Relaxed surfaces of MgCs2Te2 (Ibam)

Miller indices refer to the conventional cell with roughly a = 8.0 Å, b = 15.1 Å, c = 7.1 Å. A slab's termination, or an adsorbate's site, needn't be the most stable one. Unless it was free, the lattice is the bulk crystal's, which may come from another functional.

A (010) slab (8 Cs, 4 Mg and 8 Te atoms), relaxed in r2SCAN:
20
Lattice="7.3101 0 0 0 8.081 0 0 0 28.61" pbc="T T F"
Cs 3.655 1.458 8.212
Cs 0 6.623 8.212
Te 0 2.52 8.896
Te 3.655 5.561 8.896
Mg 1.828 4.041 10.444
Mg 5.483 4.041 10.444
Te 3.655 2.529 11.989
Te 0 5.552 11.989
Cs 0 1.366 12.71
Cs 3.655 6.715 12.71
Cs 3.655 2.674 15.9
Cs 0 5.407 15.9
Te 0 1.511 16.621
Te 3.655 6.57 16.621
Mg 1.828 0 18.166
Mg 5.483 0 18.166
Te 3.655 1.521 19.714
Te 0 6.56 19.714
Cs 0 2.583 20.398
Cs 3.655 5.498 20.398

A (110) slab (8 Cs, 4 Mg and 8 Te atoms), relaxed in r2SCAN:
20
Lattice="7.3101 0 0 3.6551 8.7135 0 0 0 30.3874" pbc="T T F"
Cs 7.31 0.763 8.41
Te 3.655 0.655 9.577
Cs 7.31 5.507 10.38
Te 3.655 6.684 11.013
Mg 1.853 0.006 11.653
Mg 5.458 0.006 11.653
Te 7.31 2.09 12.204
Cs 3.655 3.276 12.833
Te 7.31 8.04 13.715
Cs 3.655 7.973 15.042
Cs 7.31 4.487 15.346
Te 3.655 4.42 16.672
Cs 3.655 0.471 17.554
Te 7.31 1.657 18.184
Mg 1.853 3.741 18.734
Mg 5.458 3.741 18.734
Te 7.31 5.776 19.375
Cs 3.655 6.953 20.008
Te 3.655 3.093 20.81
Cs 7.31 2.984 21.977

A (130) slab (12 Cs, 6 Mg and 12 Te atoms), relaxed in r2SCAN:
30
Lattice="7.3101 0 0 3.6551 14.3712 0 0 0 31.7499" pbc="T T F"
Cs 7.31 6.35 8.308
Te 3.655 6.551 9.469
Cs 3.655 10.257 11.043
Te 7.31 9.043 11.101
Mg 1.835 6.919 11.596
Mg 5.475 6.919 11.596
Cs 3.655 3.48 11.967
Te 7.31 4.816 11.952
Cs 7.31 12.543 12.692
Te 3.655 7.328 13.722
Te 3.655 13.121 13.757
Cs 7.31 7.92 14.927
Cs 7.31 2.702 15.212
Te 3.655 1.319 15.27
Mg 5.443 13.632 15.875
Mg 9.177 13.632 15.875
Cs 3.655 10.191 16.538
Te 7.31 11.574 16.48
Cs 3.655 4.973 16.822
Te 7.31 5.565 18.028
Te 3.655 14.143 17.993
Cs 3.655 0.35 19.058
Te 3.655 8.077 19.798
Cs 7.31 9.413 19.783
Mg 1.82 5.974 20.154
Mg 5.49 5.974 20.154
Te 3.655 3.85 20.649
Cs 7.31 2.636 20.706
Te 7.31 6.342 22.281
Cs 3.655 6.543 23.442

A (100) slab (12 Cs, 6 Mg and 12 Te atoms), relaxed in r2SCAN:
30
Lattice="7.3101 0 0 0 15.44 0 0 0 29.8295" pbc="T T F"
Cs 0 5.526 8.394
Cs 3.655 9.914 8.394
Te 3.655 6.204 9.356
Te 0 9.236 9.356
Mg 1.828 7.72 10.905
Mg 5.483 7.72 10.905
Cs 0 2.253 12.336
Cs 3.655 13.187 12.336
Te 0 6.146 12.381
Te 3.655 9.294 12.381
Te 3.655 1.54 13.408
Te 0 13.9 13.408
Cs 3.655 5.395 13.483
Cs 0 10.046 13.483
Mg 1.828 0 14.915
Mg 5.483 0 14.915
Cs 0 5.395 16.346
Cs 3.655 10.046 16.346
Te 0 1.54 16.421
Te 3.655 13.9 16.421
Te 3.655 6.146 17.449
Te 0 9.294 17.449
Cs 3.655 2.253 17.493
Cs 0 13.187 17.493
Mg 1.828 7.72 18.925
Mg 5.483 7.72 18.925
Te 0 6.204 20.473
Te 3.655 9.236 20.473
Cs 3.655 5.526 21.436
Cs 0 9.914 21.436
